Relaxed point defects in In2AlGa7As10 (P1)

Each is one defect in a periodic cell, named by the atoms that it adds and removes. Nearby atoms may have rearranged, and its site needn't be the most stable one. Unless it was free, the lattice is the bulk crystal's, which may come from another functional.

One interstitial As atom (Al3As31Ga21In6, charge -1), loosely relaxed in r2SCAN+rVV10:
61
Lattice="9.0574 -0.0035 5.736 -0.0032 9.0609 5.7356 -9.0544 -9.0584 5.7368" pbc="T T T"
Ga -2.667 -0.941 2.792
Ga 2.711 0.892 2.911
Ga -0.904 2.74 2.897
As 1.893 -0.996 4.24
As -1.877 0.91 4.187
As -3.507 -2.649 4.266
As -0.036 4.462 4.409
As 3.571 2.555 4.501
Ga -1.814 -3.701 5.724
Ga -5.372 -1.831 5.665
Ga -3.613 1.71 5.704
In -8.975 -8.996 5.754
Al -7.23 -5.381 5.789
Ga 3.622 -1.833 5.76
In -0.017 -0.05 5.751
Ga 5.485 1.73 5.776
Al 1.78 3.604 5.797
Ga -1.801 5.397 5.81
As -5.228 -4.17 6.592
As -2.503 -5.625 7.088
As 2.634 -3.649 7.071
As -4.455 -0.12 7.125
As -2.669 3.509 7.091
As 6.441 3.551 7.107
As 2.656 5.451 7.124
As -0.952 -1.978 7.248
As 4.572 -0.051 7.161
As -0.869 7.172 7.214
As -8.08 -7.1 7.314
As 0.936 1.863 7.26
Ga -6.217 0.76 8.532
Ga 2.75 0.852 8.542
Ga -0.778 -6.431 8.553
Ga 0.905 -2.828 8.585
Ga -2.712 -0.982 8.606
Ga -0.931 2.689 8.609
In -4.556 4.437 8.628
In 4.554 4.484 8.639
Ga 0.909 6.27 8.622
Ga -8.327 -2.71 8.842
In -4.286 -4.682 8.859
As 1.909 -0.989 9.868
As -1.861 -8.127 9.967
As 0.009 -4.636 10.008
As -7.12 -0.971 10.002
As -1.9 0.888 9.957
As -0.006 4.472 10.036
As -5.554 2.499 10.077
As 3.575 2.562 10.109
As -3.518 -2.637 10.227
As 5.477 6.383 10.174
Ga -3.656 1.757 11.44
Ga -1.703 -3.648 11.53
Ga -5.42 -1.803 11.534
In 0.007 -0.114 11.469
Al 1.788 3.551 11.46
As 1.6 -3.034 12.434
As -4.588 0.02 12.944
As 1.052 1.76 12.955
As -1.101 -1.858 13.105
Ga -2.87 -0.876 14.407

One interstitial As atom (Al3As31Ga21In6, charge -3), loosely relaxed in r2SCAN+rVV10:
61
Lattice="9.0574 -0.0035 5.736 -0.0032 9.0609 5.7356 -9.0544 -9.0584 5.7368" pbc="T T T"
Ga 2.777 0.888 2.879
Ga -0.897 2.707 2.868
As 1.892 -0.952 4.212
As -1.893 0.896 4.207
As -3.631 -2.721 4.361
As 3.573 2.621 4.436
As 0 4.44 4.374
Ga -1.816 -3.64 5.722
Ga -3.635 1.729 5.71
Ga -1.809 5.408 5.742
Ga 3.612 -1.745 5.769
In -0.005 -0.027 5.763
Ga 5.432 1.791 5.814
Al 1.782 3.568 5.81
As 2.592 -3.614 6.899
As -2.719 3.563 7.037
As -2.565 -5.534 7.109
As -6.419 -3.618 7.128
As -4.583 -0.056 7.126
As 6.48 3.618 7.079
As 4.549 -0.009 7.175
As 2.656 5.424 7.158
As -0.955 7.162 7.235
As -8.074 -7.176 7.269
As -1.002 -1.926 7.27
As 0.933 1.853 7.323
Ga -0.817 -6.519 8.515
Ga 0.915 -2.864 8.532
In -4.48 -4.563 8.627
Ga 6.296 -0.98 8.613
Ga -2.827 -0.935 8.593
Ga 2.765 0.781 8.622
Ga -1.03 2.738 8.569
In 4.606 4.495 8.629
Ga 0.879 6.323 8.597
Ga -8.159 -2.824 8.694
As 1.857 -1.071 9.91
As -1.986 0.919 9.902
As -1.949 -8.1 10.043
As -0.047 -4.588 10.049
As 3.644 2.577 10.048
As -0.085 4.557 9.966
As -7.097 -1.053 10.056
As -3.562 -2.659 10.181
As -5.461 2.51 10.203
As 5.443 6.402 10.184
In 0.471 0.974 10.864
Al 1.67 3.389 11.23
Al 1.796 -5.45 11.448
Ga 3.569 -1.838 11.44
Ga -1.691 -3.556 11.496
Ga -3.599 1.756 11.522
Ga -5.397 -1.839 11.577
As -4.465 -0.044 12.982
As -0.939 -1.908 13.129
As 0.193 0.335 13.315
As 1.535 2.897 13.563
Ga 2.615 0.786 14.255
In 4.376 4.435 14.301
Ga -2.727 -0.953 14.465
In 0.014 -0.003 17.187

One interstitial As atom (Al3As31Ga21In6, charge +2, atomic moments summing to 0.6 μB), loosely relaxed in r2SCAN+rVV10:
61
Lattice="9.0574 -0.0035 5.736 -0.0032 9.0609 5.7356 -9.0544 -9.0584 5.7368" pbc="T T T"
Ga -2.727 -0.912 2.89
Ga -0.892 2.802 2.964
Ga 2.784 0.8 3.483
As -1.875 0.958 4.205
As 0.043 4.568 4.329
As -3.565 -2.647 4.378
As 1.828 -1.121 4.39
As 3.661 2.742 4.642
Ga -1.774 -3.636 5.693
Ga -3.622 1.766 5.712
Ga -1.779 5.429 5.736
Ga 3.685 -1.831 5.824
In -0.061 0.036 5.809
Al 1.759 3.684 5.838
Ga 5.534 1.753 5.858
As -2.654 -5.5 7.009
As -6.492 -3.608 7.015
As -2.617 3.555 7.041
As -8.254 -7.145 7.077
As 2.628 -3.608 7.088
As -4.546 -0.022 7.126
As 6.491 3.594 7.114
As 2.663 5.527 7.121
As -5.802 -6.995 7.194
As -0.999 -1.911 7.226
As 4.551 -0.019 7.214
As 0.992 1.894 7.279
As -0.963 7.155 7.263
Ga -0.931 -6.3 8.531
Ga 0.89 -2.698 8.535
In -4.551 -4.543 8.564
Ga -2.788 -0.937 8.553
Ga 2.769 0.893 8.63
Ga -0.879 2.766 8.551
In 4.56 4.52 8.621
Ga 0.881 6.281 8.577
As -7.188 -0.963 9.849
As -1.805 0.906 9.813
As -1.908 -8.06 9.935
As -0.11 -4.454 9.916
As 1.897 -0.972 9.928
As -5.512 2.639 10.033
As -0.001 4.511 10.021
As -3.618 -2.64 10.095
As 3.582 2.632 10.127
As 5.486 6.427 10.14
Al 1.654 -5.356 11.273
Ga -3.487 1.783 11.258
Ga -1.826 -3.608 11.444
Ga -5.516 -1.823 11.365
Ga 3.62 -1.812 11.433
In 0.016 -0.005 11.444
Al 1.783 3.621 11.448
As -4.473 -0.052 12.741
As -1.011 -1.87 12.956
As 0.932 1.902 12.958
Ga 0.858 -2.754 14.271
Ga 2.731 0.895 14.26
In 4.569 4.545 14.286
Ga -2.742 -0.881 14.397
In -0.039 -0.118 17.1

One interstitial As atom (Al3As31Ga21In6, charge -2, atomic moments summing to 0.5 μB), loosely relaxed in r2SCAN+rVV10:
61
Lattice="9.0574 -0.0035 5.736 -0.0032 9.0609 5.7356 -9.0544 -9.0584 5.7368" pbc="T T T"
Ga 2.777 0.892 2.875
Ga -0.903 2.709 2.876
As 1.887 -0.952 4.203
As -1.916 0.904 4.206
As -3.632 -2.717 4.367
As 3.575 2.621 4.431
As -0.005 4.44 4.377
Ga -1.819 -3.657 5.721
Ga 3.613 -1.736 5.746
In -0.018 -0.029 5.741
Ga -1.81 5.417 5.738
Ga 5.436 1.801 5.806
Al 1.784 3.572 5.798
As 2.608 -3.574 6.941
As -2.732 3.573 7.024
As -2.577 -5.533 7.109
As -6.42 -3.608 7.129
As 6.466 3.611 7.093
As 2.657 5.425 7.143
As -4.573 -0.051 7.155
As 4.562 -0.013 7.156
As -0.964 7.157 7.243
As -8.079 -7.172 7.279
As -0.993 -1.931 7.254
As 0.936 1.845 7.297
Ga -0.837 -6.516 8.517
Ga 0.885 -2.861 8.549
Ga -1.02 2.756 8.52
In -4.483 -4.553 8.631
Ga 6.293 -0.979 8.616
Ga -2.791 -0.941 8.601
Ga 2.779 0.782 8.568
In 4.584 4.493 8.629
Ga 0.89 6.32 8.581
Ga -8.159 -2.828 8.701
As 1.898 -1.055 9.881
As -1.968 0.965 9.878
As -1.941 -8.106 10.047
As 3.605 2.561 10.047
As -0.079 4.544 9.953
As -0.041 -4.596 10.056
As -7.098 -1.063 10.071
As -3.548 -2.655 10.183
As -5.47 2.509 10.201
As 5.438 6.396 10.177
In 0.431 0.857 10.917
Al 1.73 3.539 11.259
Al 1.799 -5.449 11.467
Ga -1.698 -3.579 11.499
Ga 3.584 -1.826 11.463
In -9.04 -0.003 11.473
Ga 5.4 1.724 11.454
Ga -3.599 1.755 11.522
Ga -5.383 -1.835 11.579
As -4.461 -0.041 12.982
As -0.945 -1.936 13.13
As 0.184 0.308 13.339
As 1.519 2.86 13.527
Ga 2.621 0.768 14.276
In 4.389 4.43 14.32
Ga -2.727 -0.955 14.462

One interstitial Ga atom (Al3As30Ga22In6, charge +3), relaxed in r2SCAN+rVV10:
61
Lattice="9.0574 -0.0035 5.736 -0.0032 9.0609 5.7356 -9.0544 -9.0584 5.7368" pbc="T T T"
Ga 2.757 0.907 3.014
As 1.877 -0.976 4.234
As -1.899 0.908 4.228
As -0.021 4.488 4.32
As -3.568 -2.641 4.431
As 3.584 2.672 4.431
Ga -1.743 -3.61 5.736
Ga 3.614 -1.77 5.749
In 8.87 -0.076 5.718
Ga -1.811 5.409 5.746
In 0.012 0.011 5.767
Ga 5.414 1.753 5.752
Al 1.77 3.612 5.761
As 6.41 3.567 7.045
As -2.608 -5.44 7.096
As 2.605 -3.568 7.067
As -6.401 -3.527 7.118
As -4.486 -0.01 7.146
As -2.625 3.527 7.074
As 2.616 5.478 7.09
As 4.521 -0.012 7.179
As -8.102 -7.152 7.277
As -0.941 -1.892 7.266
As 0.967 1.895 7.28
As -0.983 7.114 7.298
In 4.593 -4.401 8.487
Ga -0.878 -6.279 8.584
In -4.512 -4.53 8.617
Ga 0.908 -2.734 8.607
Ga -2.719 -0.892 8.59
Ga 6.278 -0.924 8.613
Ga 2.754 0.898 8.611
Ga -0.883 2.761 8.603
In 4.522 4.503 8.594
Ga 0.909 6.309 8.611
Ga 7.999 2.754 8.667
As -1.944 -8.056 9.894
As -7.157 -0.975 9.907
As 1.904 -0.959 9.942
As -1.852 0.951 9.923
As 0.006 -4.521 10.034
As 0.003 4.533 10.036
As -3.519 -2.634 10.1
As -5.458 2.647 10.143
As 3.572 2.624 10.123
As 5.448 6.384 10.151
Ga 5.425 1.773 11.44
Al 1.793 3.632 11.449
Al 1.771 -5.336 11.496
Ga -1.767 -3.642 11.466
Ga -5.37 -1.9 11.453
Ga 3.617 -1.759 11.456
In 0.034 0.013 11.455
Ga -6.415 0.825 11.503
Ga -3.481 1.821 11.471
As -4.501 0.022 12.92
As -0.967 -1.879 12.964
As 0.95 1.918 12.977
Ga 2.763 0.897 14.206
Ga 0.812 -2.859 14.277
Ga -2.666 -0.992 14.444

One interstitial Ga atom (Al3As30Ga22In6, charge +1), relaxed in r2SCAN+rVV10:
61
Lattice="9.0574 -0.0035 5.736 -0.0032 9.0609 5.7356 -9.0544 -9.0584 5.7368" pbc="T T T"
Ga -2.732 -0.916 2.879
Ga 2.665 0.771 3.013
As -1.888 0.942 4.22
As 1.867 -1.069 4.316
As 0.01 4.521 4.31
As -3.548 -2.654 4.392
As 3.588 2.651 4.416
Ga -1.746 -3.632 5.717
Ga -5.402 -1.797 5.722
Ga -3.618 1.765 5.727
Ga 5.454 1.764 5.74
Ga -1.763 5.42 5.743
In -0.018 9.021 5.739
Ga 3.669 -1.819 5.781
In -0.019 0.001 5.772
Al 1.785 3.633 5.751
As -2.613 -5.479 7.076
As -6.421 -3.573 7.091
As 2.65 -3.606 7.092
As -2.611 3.551 7.062
As 6.419 3.569 7.086
As 2.642 5.484 7.095
Ga -5.379 -6.383 7.223
As -4.514 -0.022 7.167
As 4.553 -0.014 7.179
As -8.144 -7.202 7.285
As -0.95 -1.919 7.265
As 1.001 1.883 7.259
As -0.953 7.143 7.276
Ga -0.898 -6.334 8.597
Ga -8.142 -2.749 8.627
Ga 0.925 -2.75 8.592
Ga -2.721 -0.896 8.583
Ga -6.303 0.864 8.583
Ga 2.782 0.885 8.611
Ga -0.857 2.766 8.558
Ga 8.125 2.751 8.627
In -4.489 4.523 8.582
In 4.534 4.521 8.621
Ga 0.898 6.275 8.604
In -4.418 -4.328 8.749
As 1.934 -0.981 9.941
As -1.765 0.93 9.876
As -1.881 -8.109 9.956
As -0.036 -4.516 10.015
As -7.159 -0.959 9.962
As 0.018 4.499 10.04
As -5.481 2.617 10.081
As 3.58 2.618 10.136
As 5.499 6.404 10.147
As -3.509 -2.492 10.258
Ga -3.495 1.715 11.347
Al 1.715 -5.437 11.429
Ga -1.746 -3.626 11.53
Ga -5.468 -1.753 11.514
In 0.063 -0.031 11.481
Al 1.795 3.605 11.478
As -4.511 -0.003 12.949
As -0.923 -1.888 13.025
As 0.965 1.884 13.003
Ga -2.718 -0.926 14.377

One interstitial In atom (Al3As30Ga21In7, charge +3), loosely relaxed in r2SCAN+rVV10:
61
Lattice="9.0574 -0.0035 5.736 -0.0032 9.0609 5.7356 -9.0544 -9.0584 5.7368" pbc="T T T"
In -0.019 -0.001 0.029
Ga 2.732 0.871 2.889
As 1.879 -0.975 4.215
As -1.888 0.946 4.223
As -3.504 -2.596 4.336
As -0.03 4.485 4.336
As 3.523 2.573 4.443
Ga -1.622 -3.611 5.745
Ga 3.624 -1.775 5.706
In 0.012 -0.006 5.734
Ga -1.808 5.426 5.731
In -4.505 -4.538 5.752
Ga 5.417 1.781 5.754
Al 1.755 3.613 5.776
As 2.583 -3.546 7.041
As -2.601 3.53 7.041
As -2.561 -5.56 7.143
As -6.477 -3.526 7.145
As 6.399 3.556 7.097
As 2.62 5.47 7.084
As -4.484 0.015 7.174
As 4.487 -0.002 7.156
As -8.119 -7.192 7.31
As -0.946 -1.877 7.286
As 0.95 1.87 7.275
As -0.955 7.131 7.253
Ga 6.365 -0.776 8.459
Ga 0.905 -2.747 8.605
Ga -2.744 -0.925 8.62
Ga 2.741 0.905 8.614
Ga -0.902 2.73 8.589
Ga 8.122 2.74 8.605
In 4.508 4.519 8.612
Ga 0.913 6.311 8.596
Ga -0.794 -6.401 8.774
In -4.523 -4.548 8.832
As 1.873 -0.952 9.936
As -1.875 0.934 9.928
As -1.929 -8.146 9.984
As -7.161 -0.961 9.997
As 0.031 4.496 10
As -0.026 -4.497 10.059
As -5.551 2.562 10.099
As 3.56 2.621 10.132
As 5.468 6.399 10.137
As -3.549 -2.598 10.189
Ga 5.425 1.778 11.424
Al 1.662 -5.475 11.513
Ga -1.798 -3.65 11.529
Ga -5.435 -1.806 11.511
Ga 3.605 -1.667 11.453
In -0.01 -0.023 11.482
Ga -3.594 1.617 11.476
Al 1.786 3.62 11.462
As -0.964 -1.901 13.011
As -4.552 -0.045 12.954
As 0.936 1.897 12.984
In 4.515 4.507 14.137
Ga 2.68 0.763 14.219
Ga -2.76 -0.942 14.364
Ga 0.77 -2.715 14.492

One interstitial In atom (Al3As30Ga21In7, charge +1), relaxed in r2SCAN+rVV10:
61
Lattice="9.0574 -0.0035 5.736 -0.0032 9.0609 5.7356 -9.0544 -9.0584 5.7368" pbc="T T T"
In -0.026 0.03 0.065
In -4.524 -4.532 2.873
Ga 2.693 0.926 2.91
As 1.879 -0.937 4.239
As -1.902 0.951 4.229
As -0.099 4.538 4.32
As -3.556 -2.652 4.404
As 3.591 2.614 4.421
Ga -1.712 -3.598 5.682
Ga -5.41 -1.779 5.727
Ga -3.62 1.78 5.737
Ga 3.608 -1.761 5.751
In -0.015 -0.002 5.752
Ga 5.449 1.744 5.752
Al 1.703 3.561 5.85
As -2.382 -5.595 6.907
As -6.422 -3.572 7.057
As 2.645 -3.576 7.079
As -2.645 3.577 7.081
As 6.393 3.572 7.077
As -4.503 -0.016 7.164
As 4.533 -0.011 7.196
As 2.613 5.503 7.165
As -8.127 -7.13 7.303
As -0.932 -1.922 7.255
As 0.94 1.828 7.342
As -0.971 7.174 7.287
In -4.243 -4.728 8.379
Ga -0.805 -6.364 8.616
Ga 0.922 -2.765 8.595
Ga -2.724 -0.933 8.562
Ga 6.306 -0.91 8.631
Ga -6.256 0.899 8.596
Ga 2.771 0.87 8.646
Ga 8.094 2.748 8.611
Ga -0.93 2.762 8.603
In 4.537 4.524 8.642
Ga 0.879 6.343 8.641
In -6.305 -3.622 9.939
As -1.904 0.932 9.892
As -1.871 -8.096 9.969
As 0.003 -4.537 10.036
As 1.902 -0.986 9.958
As -7.22 -0.899 9.955
As 0.03 4.517 10.021
As -3.577 -2.651 10.082
As -5.49 2.638 10.138
As 3.579 2.62 10.143
As 5.456 6.45 10.145
Ga -1.818 -3.668 11.431
In 0.009 0.049 11.419
Ga -3.607 1.757 11.398
Al 1.768 -5.45 11.48
Al 1.8 3.627 11.476
Ga 7.22 5.461 11.506
Ga -5.395 -1.625 11.614
As -1.13 -1.808 12.867
As -4.519 0.139 12.992
As 1.025 1.869 12.989
Ga 0.663 -2.647 14.196
Ga -2.785 -0.866 14.39

One interstitial In atom (Al3As30Ga21In7, charge +2, atomic moments summing to 0.6 μB), relaxed in r2SCAN+rVV10:
61
Lattice="9.0574 -0.0035 5.736 -0.0032 9.0609 5.7356 -9.0544 -9.0584 5.7368" pbc="T T T"
Ga 2.684 0.925 2.905
As 1.893 -0.948 4.235
As -1.903 0.952 4.228
As -0.064 4.531 4.322
As -3.563 -2.648 4.398
As 3.576 2.64 4.42
Ga -1.714 -3.588 5.675
Ga -5.401 -1.765 5.73
In -0.02 -0.021 5.741
Ga -3.62 1.792 5.728
Ga 3.616 -1.774 5.754
In 9.012 0.013 5.793
Ga 5.452 1.764 5.765
Ga -1.826 5.465 5.779
Al 1.69 3.525 5.878
As -2.396 -5.585 6.913
As -6.424 -3.569 7.067
As 2.641 -3.577 7.079
As -2.644 3.577 7.077
As 6.41 3.568 7.095
As 2.624 5.504 7.141
As -4.503 -0.002 7.158
As 4.525 -0.006 7.182
As -8.118 -7.145 7.28
As -0.939 -1.926 7.263
As -0.98 7.176 7.289
As 0.924 1.803 7.352
In -4.25 -4.713 8.374
Ga -0.813 -6.355 8.625
In 4.532 -4.529 8.6
Ga 0.924 -2.761 8.595
Ga -2.734 -0.92 8.554
Ga 6.293 -0.899 8.626
Ga -6.25 0.909 8.587
Ga 2.776 0.867 8.647
Ga 8.126 2.724 8.608
Ga -0.939 2.762 8.605
In 4.544 4.511 8.639
Ga 0.871 6.345 8.628
In -6.305 -3.611 9.949
As -7.213 -0.901 9.95
As -1.897 0.927 9.904
As -1.887 -8.092 9.962
As 0.005 -4.53 10.038
As 1.907 -0.991 9.961
As 0.032 4.517 10.016
As -3.594 -2.643 10.097
As -5.489 2.644 10.132
As 3.57 2.622 10.14
As 5.462 6.432 10.143
Ga -1.816 -3.685 11.442
In 0.025 0.048 11.424
Ga -3.611 1.761 11.392
Al 1.767 -5.455 11.477
Al 1.795 3.628 11.479
Ga -5.395 -1.605 11.623
As -1.122 -1.814 12.868
As -4.509 0.14 13
As 1.013 1.874 12.998
Ga 0.669 -2.649 14.191
Ga -2.781 -0.882 14.398

One interstitial Al atom (Al7As60Ga42In12, charge +3), relaxed in r2SCAN+rVV10:
121
Lattice="-9.0544 -9.0584 5.7368 -9.0606 9.0647 -5.7366 -9.0542 -9.0574 -11.4716" pbc="T T T"
As -19.094 -1.933 -15.648
Ga -17.195 -2.737 -14.342
Ga -15.34 0.92 -14.201
As -16.222 -0.964 -12.976
As -18.097 -4.513 -12.912
As -23.572 -6.383 -12.836
As -14.553 -6.422 -12.82
As -12.64 -2.651 -12.802
As -14.516 2.691 -12.79
In -18.077 -9.032 -11.468
Ga -12.711 -7.276 -11.479
Ga -21.589 -7.218 -11.491
Al -16.322 -5.415 -11.467
Ga -19.857 -3.595 -11.476
Ga -14.475 -1.758 -11.452
Ga -12.669 1.789 -11.458
Al -24.476 -8.201 -11.444
As -11.705 -5.477 -10.157
As -20.718 -5.433 -10.113
As -15.469 -3.558 -10.137
As -19.051 -10.941 -9.972
As -13.589 -9.052 -10.04
As -22.598 -9.039 -10.037
As -13.574 0.016 -10.033
As -17.136 -7.143 -9.942
As -19.062 -1.875 -9.943
As -10.012 -1.87 -9.949
Ga -17.204 -11.769 -8.599
Ga -11.827 -9.95 -8.6
Ga -15.353 -8.136 -8.593
Ga -18.986 -6.288 -8.608
In -13.586 -4.517 -8.602
Ga -17.2 -2.738 -8.615
Ga -8.163 -2.72 -8.61
Ga -11.805 -0.894 -8.597
Ga -15.359 0.914 -8.609
Ga -20.731 -10.011 -8.494
Ga -10.084 -6.259 -8.545
As -16.216 -9.99 -7.26
As -19.997 -8.065 -7.258
As -10.943 -8.121 -7.253
As -16.212 -0.946 -7.275
As -10.935 0.964 -7.275
As -18.125 -13.56 -7.189
As -18.097 -4.512 -7.171
As -9.039 -4.525 -7.184
As -9.059 4.519 -7.156
As -14.536 -6.408 -7.074
As -12.62 -2.632 -7.083
As -14.538 2.646 -7.093
As -12.621 -11.673 -7.046
Ga -14.488 -1.773 -5.767
In -18.111 0.007 -5.767
Ga -12.677 1.785 -5.786
Ga -10.855 5.43 -5.754
Al -16.347 -14.376 -5.741
Ga -19.879 -12.659 -5.719
Ga -14.494 -10.799 -5.736
In -18.101 -9.033 -5.727
In -9.045 -9.041 -5.712
Ga -12.681 -7.263 -5.745
Al -16.33 -5.42 -5.729
Al -7.281 -5.424 -5.718
Ga -19.882 -3.622 -5.745
Ga -10.834 -3.622 -5.744
In -9.048 0.013 -5.745
Al -7.262 3.614 -5.743
As -15.465 -12.589 -4.38
As -20.741 -5.467 -4.397
As -11.681 -5.48 -4.409
As -15.462 -3.552 -4.392
As -6.426 -3.557 -4.404
As -11.678 3.552 -4.413
As -13.567 -9.043 -4.308
As -13.545 -0.006 -4.343
As -17.137 -16.223 -4.229
As -17.142 -7.145 -4.205
As -8.095 -7.148 -4.199
As -19.086 -1.862 -4.224
As -9.997 -1.89 -4.23
As -8.092 1.903 -4.217
Ga -15.346 0.921 -3.01
In -13.568 -13.553 -2.868
Ga -11.803 -9.958 -2.867
Ga -15.353 -8.157 -2.877
Ga -19.017 -6.306 -2.889
Ga -9.967 -6.302 -2.871
In -13.578 -4.552 -2.881
In -4.531 -4.521 -2.886
Ga -17.284 -2.839 -2.946
Ga -8.152 -2.74 -2.876
Ga -11.781 -0.899 -2.891
Ga -2.782 -0.912 -2.882
Ga -6.305 0.905 -2.875
Ga -9.934 2.774 -2.883
As -10.902 0.955 -1.56
As -16.216 -10.003 -1.532
As -10.95 -8.098 -1.536
As -16.208 -0.932 -1.529
As -7.161 -0.948 -1.537
As -9.049 -4.524 -1.447
As -12.58 -2.648 -1.384
As -12.616 -11.678 -1.333
As -14.534 -6.429 -1.349
As -3.579 -2.635 -1.346
Ga -14.492 -10.829 -0.011
Ga -12.676 -7.283 -0.015
Al -7.268 -5.429 -0.025
Ga -10.815 -3.637 -0.002
Ga -14.417 -1.904 -0.016
Ga -5.433 -1.758 -0.02
In -0.195 -0.059 -0.013
As -11.686 -5.483 1.327
As -6.456 -3.552 1.316
As -13.591 -9.052 1.419
As -15.476 -3.59 1.354
As -8.116 -7.146 1.5
In -4.459 -4.371 2.743
Ga -9.957 -6.284 2.85
In -13.566 -4.549 2.868
As -11.002 -8.069 4.161

As in place of one Al atom (Al5As61Ga42In12, charge +2), relaxed in r2SCAN+rVV10:
120
Lattice="-9.0544 -9.0584 5.7368 -9.0606 9.0647 -5.7366 -9.0542 -9.0574 -11.4716" pbc="T T T"
As -19.063 -1.882 -15.678
Ga -17.203 -2.746 -14.349
As -16.224 -0.943 -13.01
As -18.107 -4.528 -12.913
As -23.569 -6.417 -12.829
As -14.55 -6.428 -12.819
As -12.62 -2.645 -12.821
As -14.549 2.636 -12.791
In -18.119 -9.052 -11.46
Ga -12.696 -7.282 -11.488
Al -16.332 -5.43 -11.47
Ga -19.867 -3.609 -11.47
Ga -14.481 -1.767 -11.476
In -18.107 0.009 -11.46
Ga -12.67 1.78 -11.466
Ga -21.709 -7.283 -11.41
Ga -10.866 -3.607 -11.409
As -20.727 -5.467 -10.127
As -11.722 -5.485 -10.132
As -15.486 -3.561 -10.146
As -22.624 -9.08 -10.035
As -13.581 -9.056 -10.043
As -13.588 0.007 -10.041
As -19.064 -10.973 -9.931
As -17.157 -7.157 -9.946
As -8.115 -7.191 -9.941
As -19.069 -1.883 -9.94
As -10.029 -1.862 -9.942
In -13.568 -13.525 -8.637
Ga -17.146 -11.758 -8.635
Ga -20.84 -9.965 -8.582
Ga -11.798 -9.945 -8.614
Ga -24.356 -8.154 -8.585
Ga -15.352 -8.134 -8.616
Ga -19.002 -6.301 -8.596
Ga -10.007 -6.253 -8.595
In -22.599 -4.562 -8.567
In -13.61 -4.507 -8.593
Ga -17.208 -2.742 -8.609
Ga -8.227 -2.749 -8.584
Ga -11.831 -0.887 -8.582
Ga -15.365 0.901 -8.598
As -16.224 -9.982 -7.26
As -20.005 -8.093 -7.263
As -10.924 -8.102 -7.275
As -16.218 -0.954 -7.262
As -10.95 0.964 -7.261
As -18.13 -13.562 -7.191
As -18.105 -4.522 -7.171
As -9.066 4.526 -7.167
As -12.6 -11.685 -7.079
As -14.543 -6.42 -7.078
As -9.068 -4.531 -7.144
As -12.635 -2.626 -7.067
As -14.54 2.632 -7.078
Ga -14.472 -10.811 -5.798
Ga -12.678 -7.279 -5.757
In -18.124 -0.011 -5.752
As -16.331 -14.487 -5.727
In -18.116 -9.026 -5.724
Al -16.331 -5.425 -5.728
Al -7.283 -5.433 -5.709
Ga -19.889 -3.626 -5.74
Ga -10.861 -3.623 -5.711
Ga -14.498 -1.769 -5.731
In -9.06 -0.009 -5.746
Ga -12.683 1.782 -5.745
Al -7.286 3.619 -5.734
Ga -10.841 5.443 -5.738
As -15.467 -12.613 -4.365
As -20.75 -5.476 -4.397
As -11.702 -5.498 -4.389
As -15.477 -3.568 -4.392
As -6.426 -3.568 -4.394
As -11.693 3.571 -4.391
As -13.586 -9.072 -4.308
As -13.583 0.015 -4.289
As -4.538 -0.004 -4.303
As -8.098 -7.166 -4.198
As -17.149 -7.148 -4.197
As -19.076 -1.891 -4.215
As -10.016 -1.891 -4.207
As -8.105 1.887 -4.213
Ga -11.806 -9.96 -2.865
Ga -15.361 -8.157 -2.868
Ga -19.025 -6.302 -2.874
Ga -9.968 -6.312 -2.872
In -13.594 -4.539 -2.863
In -4.531 -4.534 -2.871
Ga -17.223 -2.766 -2.883
Ga -8.161 -2.753 -2.871
Ga -11.811 -0.907 -2.859
Ga -2.763 -0.923 -2.881
Ga -15.408 0.868 -2.885
Ga -6.317 0.895 -2.867
Ga -9.961 2.751 -2.872
In -4.537 4.52 -2.871
As -16.205 -10.032 -1.546
As -10.955 -8.101 -1.525
As -16.211 -0.98 -1.528
As -7.183 -0.956 -1.528
As -10.976 0.967 -1.525
As -9.06 -4.535 -1.436
As -12.629 -11.688 -1.343
As -14.544 -6.434 -1.332
As -12.621 -2.644 -1.342
As -3.576 -2.64 -1.345
In -18.133 -0.035 -0.06
Ga -14.49 -10.841 -0.001
Ga -12.681 -7.29 0.001
Al -7.275 -5.438 -0.016
Ga -10.83 -3.635 0.002
Ga -14.476 -1.797 -0.005
Ga -5.43 -1.757 -0.025
As -15.481 -3.576 1.336
As -6.416 -3.569 1.308
As -11.684 -5.485 1.351
As -8.095 -7.168 1.509
Ga -9.958 -6.368 2.843
As -10.968 -8.113 4.203
